Relaxed surfaces of Na3GaF6 (P21/c)

Miller indices refer to the conventional cell with roughly a = 5.4 Å, b = 5.7 Å, c = 9.5 Å, beta = 124.3°. A slab's termination, or an adsorbate's site, needn't be the most stable one. Unless it was free, the lattice is the bulk crystal's, which may come from another functional.

A (10-2) slab (36 F, 6 Ga and 18 Na atoms), relaxed in r2SCAN:
60
Lattice="5.6795 0 0 0 9.5622 0 0 0 28.1266" pbc="T T F"
F 4.59 3.779 7.982
Na 2.788 2.244 8.112
F 3.233 0.026 8.313
F 1.778 7.236 8.415
F 0.637 1.802 8.53
Na 5.569 9.269 8.484
Na 3.273 5.447 8.656
F 4.455 7.353 8.973
F 1.507 4.16 9.35
Ga 5.539 3.2 9.542
Ga 2.87 8.221 9.557
F 3.967 2.249 9.934
F 1.296 9.074 10.23
F 4.783 4.702 10.426
Na 0.377 6.53 10.379
F 2.611 6.774 10.826
F 3.823 9.118 10.91
Na 2.48 1.34 11.151
F 0.537 2.437 11.187
Na 2.86 4.624 11.601
Na 5.672 0.158 11.925
F 5.512 7.479 12.409
F 3.175 2.733 12.776
Na 3.204 7.893 12.839
F 1.085 5.089 12.854
F 1.913 0.368 13.161
Na 5.416 3.26 13.193
F 4.149 5.414 13.425
F 4.521 0.69 13.74
Ga 0.08 6.326 13.864
Ga 2.92 1.567 14.262
F 1.681 7.203 14.386
F 1.309 2.479 14.702
Na 2.576 4.633 14.934
F 4.753 7.525 14.966
Na 0.364 0 15.287
F 3.924 2.804 15.273
F 0.335 5.16 15.35
F 2.673 0.414 15.717
Na 2.832 7.735 16.201
Na 0.021 3.269 16.525
F 3.377 5.456 16.94
Na 5.319 6.553 16.976
F 0.983 8.337 17.217
F 5.451 1.119 17.301
Na 3.216 1.363 17.747
F 1.943 3.191 17.701
F 4.136 8.381 17.897
F 1.127 5.644 18.192
Ga 2.699 4.693 18.585
Ga 0.03 9.234 18.57
F 4.347 3.733 18.776
F 1.615 0.54 19.153
Na 0.433 2.446 19.47
F 3.477 6.091 19.597
Na 2.729 8.186 19.643
F 4.618 0.657 19.712
F 0.393 7.867 19.813
Na 5.627 5.649 20.015
F 1.75 4.114 20.144

A (10-2) slab (36 F, 6 Ga and 18 Na atoms), relaxed in r2SCAN with the first 20 atoms held:
60
Lattice="5.6795 0 0 0 9.5622 0 0 0 27.4336" pbc="T T F"
F 5.369 0.973 11.846
F 3.151 5.754 11.846
Na 3.188 1.593 12.325
F 1.832 3.447 12.341
Na 5.332 6.374 12.325
F 1.008 8.228 12.341
F 4.412 3.683 12.947
F 4.108 8.464 12.947
Ga 2.84 4.668 13.37
Ga 0 9.449 13.37
F 1.572 0.871 13.793
F 1.268 5.653 13.793
F 4.672 1.107 14.399
Na 0.348 2.961 14.416
F 3.848 5.888 14.399
Na 2.492 7.743 14.416
F 2.529 3.581 14.895
F 0.311 8.362 14.895
Na 2.84 1.442 15.588
Na 0 6.223 15.588
F 3.281 2.764 7.697
Na 5.373 3.439 7.687
F 5.238 7.545 7.697
Na 3.147 8.22 7.687
F 1.766 0.407 7.898
F 1.073 5.188 7.898
F 4.203 0.46 8.75
F 4.317 5.241 8.75
Ga 2.737 1.562 8.997
Ga 0.103 6.343 8.997
F 1.129 2.569 9.255
F 1.711 7.35 9.255
Na 2.477 4.514 9.494
Na 0.362 9.295 9.494
F 3.603 2.686 10.306
F 4.916 7.467 10.306
F 2.267 0.494 10.573
F 0.573 5.275 10.573
Na 5.633 3.156 10.942
Na 2.886 7.937 10.942
Na 5.451 0.185 16.448
Na 3.068 4.966 16.448
F 5.277 4.266 16.865
F 3.243 9.047 16.865
F 1.155 1.978 16.955
F 1.685 6.759 16.955
F 4.511 1.85 18.044
F 4.008 6.631 18.044
Ga 0.249 3.09 18.204
Ga 2.591 7.871 18.204
F 1.821 4.17 18.298
F 1.019 8.951 18.298
Na 2.54 1.176 18.53
Na 0.3 5.958 18.53
F 5.06 4.179 19.487
F 3.459 8.96 19.487
F 0.931 2.063 19.658
F 1.909 6.844 19.658
Na 5.386 0.276 19.771
Na 3.133 5.057 19.771

A (011) slab (72 F, 12 Ga and 36 Na atoms), relaxed in r2SCAN:
120
Lattice="10.8364 0 0 5.3446 9.6713 0 0 0 28.6111" pbc="T T F"
Na 5.776 9.286 7.751
F 6.401 3.468 8.105
F 11.729 3.676 8.179
F 6.882 7.229 8.298
F 13.223 6.728 8.412
Na 2.69 2.242 8.493
Na 7.662 5.233 8.504
Na 8.04 1.812 8.568
F 9.558 7.883 8.576
F 10.344 1.444 8.809
Na 4.67 6.151 8.824
Na 11.109 6.204 8.782
F 12.673 9.413 8.794
F 2.164 0.041 8.899
F 9.158 3.809 9.035
F 15.189 8.356 8.958
F 4.719 1.586 9.062
F 3.876 4.098 9.064
Ga 8.052 8.055 9.644
Ga 10.79 3.1 9.675
Ga 5.405 3.189 9.706
Ga 13.504 8.026 9.724
F 6.111 4.894 10.26
Na 10.92 9.614 10.256
F 6.928 2.328 10.427
F 1.528 2.362 10.403
F 8.611 6.357 10.377
F 11.18 4.747 10.544
F 11.867 7.588 10.582
Na 10.748 0.16 10.777
F 14.347 6.643 10.797
F 6.58 7.988 10.841
F 8.938 9.001 11.041
Na 2.619 4.536 11.106
F 13.941 9.246 11.111
F 9.841 2.485 11.229
Na 8.235 4.293 11.218
F 4.479 2.946 11.346
Na 2.851 1.415 11.89
Na 5.441 6.339 11.928
Na 10.533 6.436 11.935
Na 7.931 1.44 12.162
F 6.192 0.144 12.629
F 0.947 0.43 12.782
Na 13.375 7.981 12.909
Na 7.86 8.198 12.906
F 2.184 3.327 13.055
F 7.327 3.417 13.083
F 9.554 4.823 13.153
F 4.209 5.06 13.339
F 12.465 5.928 13.264
Na 10.788 2.864 13.432
F 7.173 6.05 13.352
F 4.756 7.942 13.398
Na 5.155 2.974 13.517
F 9.991 7.867 13.644
F 9.287 0.783 13.722
F 3.844 0.803 13.769
Ga 2.636 4.668 14.306
Ga 8.054 4.668 14.306
Ga 5.308 9.504 14.306
Ga 10.726 9.504 14.306
F 12.264 8.534 14.842
F 6.821 8.554 14.889
F 6.116 1.47 14.967
Na 10.953 6.363 15.094
F 11.352 1.395 15.213
Na 5.32 6.472 15.179
F 8.935 3.286 15.259
F 3.642 3.409 15.347
F 11.899 4.277 15.272
F 6.553 4.513 15.458
F 8.781 5.919 15.529
F 13.924 6.009 15.557
Na 8.247 1.138 15.705
Na 2.732 1.355 15.702
F 15.16 8.906 15.829
F 9.915 9.193 15.983
Na 8.176 7.896 16.449
Na 5.575 2.901 16.676
Na 10.666 2.997 16.683
Na 13.257 7.921 16.721
F 11.628 6.39 17.265
Na 7.873 5.044 17.393
F 6.266 6.851 17.382
F 2.167 0.091 17.5
Na 13.488 4.801 17.505
F 7.169 0.336 17.57
F 9.527 1.348 17.77
F 1.76 2.694 17.814
Na 5.359 9.177 17.834
F 4.241 1.749 18.029
F 4.928 4.589 18.068
F 7.496 2.979 18.234
F 9.18 7.009 18.184
F 14.58 6.975 18.208
F 9.996 4.442 18.351
Na 10.532 9.394 18.355
Ga 2.604 1.31 18.887
Ga 10.703 6.148 18.905
Ga 5.318 6.236 18.936
Ga 8.056 1.282 18.967
F 12.231 5.239 19.547
F 11.388 7.75 19.549
F 6.95 5.527 19.576
F 0.918 0.981 19.653
F 13.944 9.296 19.712
Na 4.999 3.133 19.829
Na 11.437 3.186 19.787
F 5.763 7.892 19.802
F 8.779 9.595 19.818
F 6.549 1.454 20.035
Na 8.067 7.525 20.044
Na 8.446 4.104 20.107
Na 13.418 7.095 20.119
F 2.884 2.608 20.199
F 9.225 2.107 20.313
F 4.379 5.661 20.433
F 9.707 5.868 20.506
Na 10.331 0.051 20.86

A (010) slab (24 F, 4 Ga and 12 Na atoms), relaxed in r2SCAN:
40
Lattice="5.4182 0 0 -0.0735 7.828 0 0 0 26.4833" pbc="T T F"
F 4.4 4.64 7.606
F 1.567 3.591 8.105
Na 2.684 5.464 8.697
F 4.797 2.134 8.788
Na 5.325 0.018 9.047
Ga -0.031 3.929 8.967
F 0.576 5.765 9.336
Na 2.667 2.275 9.471
F 3.395 7.269 10.057
F 3.893 4.262 10.158
F 0.908 3.467 10.634
F 1.178 0.512 10.746
F 3.37 1.732 11.535
Na 5.286 5.697 11.488
Ga 2.625 7.793 11.721
Na 2.678 3.872 11.967
F 2.012 6.038 12.08
Na 0.1 1.97 12.161
F 4.2 7.343 12.672
F 4.482 4.417 13.167
F 1.81 0.503 13.317
F 1.528 3.429 13.812
Na 2.772 5.884 14.323
F 4.758 2.124 14.403
Na -0.068 7.786 14.516
Ga 5.371 3.879 14.762
F 0.625 5.646 14.948
Na 2.613 1.783 14.996
F 3.85 4.426 15.737
F 3.58 7.381 15.849
F 1.221 0.348 16.325
F 0.723 3.355 16.426
Na 5.34 6.189 17.012
F 3.322 1.851 17.147
Na 2.579 3.932 17.437
Ga 2.715 0.015 17.516
F 2.052 6.048 17.696
Na 0.012 1.55 17.787
F 4.239 7.505 18.378
F 1.728 0.726 18.878

A (001) slab (24 F, 4 Ga and 12 Na atoms), relaxed in r2SCAN:
40
Lattice="5.4182 0 0 0 5.6795 0 0 0 30.3956" pbc="T T F"
F 0.641 0.338 7.524
Na 2.704 5.418 7.708
F 4.362 4.234 8.646
F 3.849 1.067 8.983
Ga 5.407 0.041 9.241
Na 2.798 2.859 9.452
F 1.524 4.612 9.595
F 1.002 1.504 9.937
F 4.831 5.319 11.027
Na 2.644 0.314 11.206
Na 0.181 3.163 11.299
F 3.443 2.486 11.516
F 1.862 4.375 12.626
F 1.243 1.814 12.845
Na 0.065 5.667 13.208
Ga 2.781 2.823 13.259
F 4.307 3.858 13.656
F 3.701 1.263 13.839
F 2.144 3.156 15.011
Na 5.395 2.481 15.139
Na 2.916 5.321 15.256
F 0.749 0.316 15.385
F 4.61 4.103 16.557
F 4.004 1.018 16.739
Ga 0.112 5.663 17.137
Na 2.828 2.827 17.188
F 1.65 4.654 17.551
F 1.031 1.535 17.77
F 4.868 5.325 18.88
Na 2.712 0.323 19.096
Na 0.249 3.154 19.189
F 3.481 2.479 19.369
F 1.891 4.344 20.459
F 1.369 1.772 20.801
Na 0.095 0.019 20.944
Ga 2.904 2.881 21.155
F 4.462 3.907 21.413
F 3.95 1.395 21.75
Na 0.189 2.579 22.688
F 2.252 3.178 22.872

A (100) slab (36 F, 6 Ga and 18 Na atoms), relaxed in r2SCAN:
60
Lattice="5.6795 0 0 0 9.4785 0 0 0 28.2441" pbc="T T F"
Na 3.186 4.385 7.989
F 1.269 3.329 8.067
F 1.831 8.447 8.176
F 4.274 2.569 8.314
Na 2.434 1.184 8.364
Na 0.41 6.712 8.626
F 4.417 7.982 8.667
F 2.477 6.051 9.123
F 5.068 4.862 9.365
Ga 0.026 3.051 9.48
F 0.595 1.299 9.596
Ga 2.848 7.865 9.623
F 3.134 0.14 10.265
F 1.248 7.715 10.694
F 1.378 3.515 10.764
Na 5.308 9.32 10.847
F 4.512 2.885 10.987
Na 3.192 4.858 10.997
F 3.829 7.201 11.138
Na 2.746 1.739 11.759
Na 0 6.341 11.95
F 0.922 0.778 12.58
F 1.855 5.536 12.688
Na 0.237 3.195 12.837
Na 2.516 7.998 12.869
F 4.068 0.201 13.007
F 4.398 4.913 13.099
F 2.451 3.107 13.6
F 0.322 7.852 13.567
Ga 5.64 0.171 14.074
Ga 2.8 4.881 14.17
F 5.291 1.945 14.644
F 3.162 6.679 14.677
F 1.559 0.14 15.145
F 1.228 4.851 15.237
Na 3.077 1.858 15.407
Na 5.355 6.532 15.375
F 4.695 8.995 15.556
F 3.762 4.275 15.664
Na 2.84 8.19 16.294
Na 5.586 3.313 16.485
F 0.989 7.33 17.106
Na 0.352 0.194 17.247
F 1.672 2.168 17.257
Na 2.468 5.211 17.397
F 4.218 1.538 17.48
F 4.088 6.816 17.55
F 0.294 4.912 17.979
F 3.434 3.753 18.648
Ga 0.009 6.666 18.621
Ga 2.865 2.001 18.765
F 2.228 0.19 18.879
F 5.317 8.48 19.121
F 1.578 6.549 19.577
Na 3.25 7.819 19.618
F 1.434 2.483 19.93
Na 5.273 3.868 19.88
F 4.671 6.084 20.068
F 4.109 1.724 20.177
Na 0.347 0.667 20.255

A (11-3) slab (48 F, 8 Ga and 24 Na atoms), relaxed in r2SCAN:
80
Lattice="7.8495 0 0 0.3187 11.1172 0 0 0 25.942" pbc="T T F"
F 0.544 4.017 7.479
F 0.423 1.173 7.873
F 4.025 5.434 7.979
F 7.679 6.794 8.102
F 6.156 2.765 8.366
Na 1.851 5.553 8.433
Na 6.192 5.167 8.459
Na 4.025 3.196 8.606
Na 4.264 7.67 8.604
F 6.406 9.02 8.626
F 2.018 7.97 8.698
Ga 0.16 2.778 8.779
Na 6.352 0.25 9.02
Ga 8.064 8.316 9.029
Na 2.017 0.404 9.237
F 1.997 2.765 9.36
F 0.736 10.004 9.621
F 4.217 0.804 9.704
F 7.662 4.266 9.956
F 7.618 1.665 10.325
F 5.208 6.597 10.255
F 4.507 3.961 10.608
F 3.914 9.501 10.624
F 7.938 7.664 10.739
F 2.573 5.862 10.783
F 6.233 10.589 11.321
Na 2.306 8.122 11.427
Ga 4.12 0.029 11.456
F 2.313 0.597 11.545
Na 5.861 8.355 11.514
Na 2.486 2.892 11.624
Na 6.39 3.047 11.598
Na 0.364 5.57 11.597
Ga 4.306 5.557 11.557
Na 0.495 11.075 11.738
F 4.646 1.651 12.292
F 6.013 5.278 12.364
F 4.036 7.159 12.546
F 0.551 3.587 12.772
F 3.483 4.531 12.941
F 1.365 9.388 13.001
F 4.297 10.332 13.17
F 0.813 6.76 13.396
F 6.685 8.641 13.578
F 7.734 1.15 13.65
Na 4.353 2.844 14.204
Na 4.484 8.349 14.345
Na 6.308 10.871 14.344
Na 2.363 11.027 14.317
F 2.217 2.204 14.397
Na 6.837 5.563 14.428
Ga 0.542 8.362 14.385
Ga 0.409 2.773 14.486
Na 2.542 5.797 14.514
F 6.465 3.33 14.621
F 4.76 6.254 15.203
F 2.276 8.057 15.159
F 0.934 4.417 15.318
F 0.341 9.957 15.334
F 4.761 1.137 15.617
F 7.49 7.321 15.687
F 5.036 9.652 15.986
F 0.313 1.998 16.238
F 4.113 3.915 16.321
F 2.533 0.037 16.581
Na 2.512 2.397 16.705
Na 6.027 2.551 16.922
Ga 4.634 5.602 16.913
Ga 4.37 0.024 17.163
F 2.83 5.949 17.244
F 6.292 4.898 17.316
Na 0.585 6.249 17.338
Na 0.824 10.723 17.336
Na 2.997 8.365 17.509
Na 6.506 8.751 17.483
F 6.223 0.037 17.576
F 5.019 7.125 17.84
F 0.824 8.485 17.963
F 4.107 1.628 18.069
F 4.305 9.902 18.463
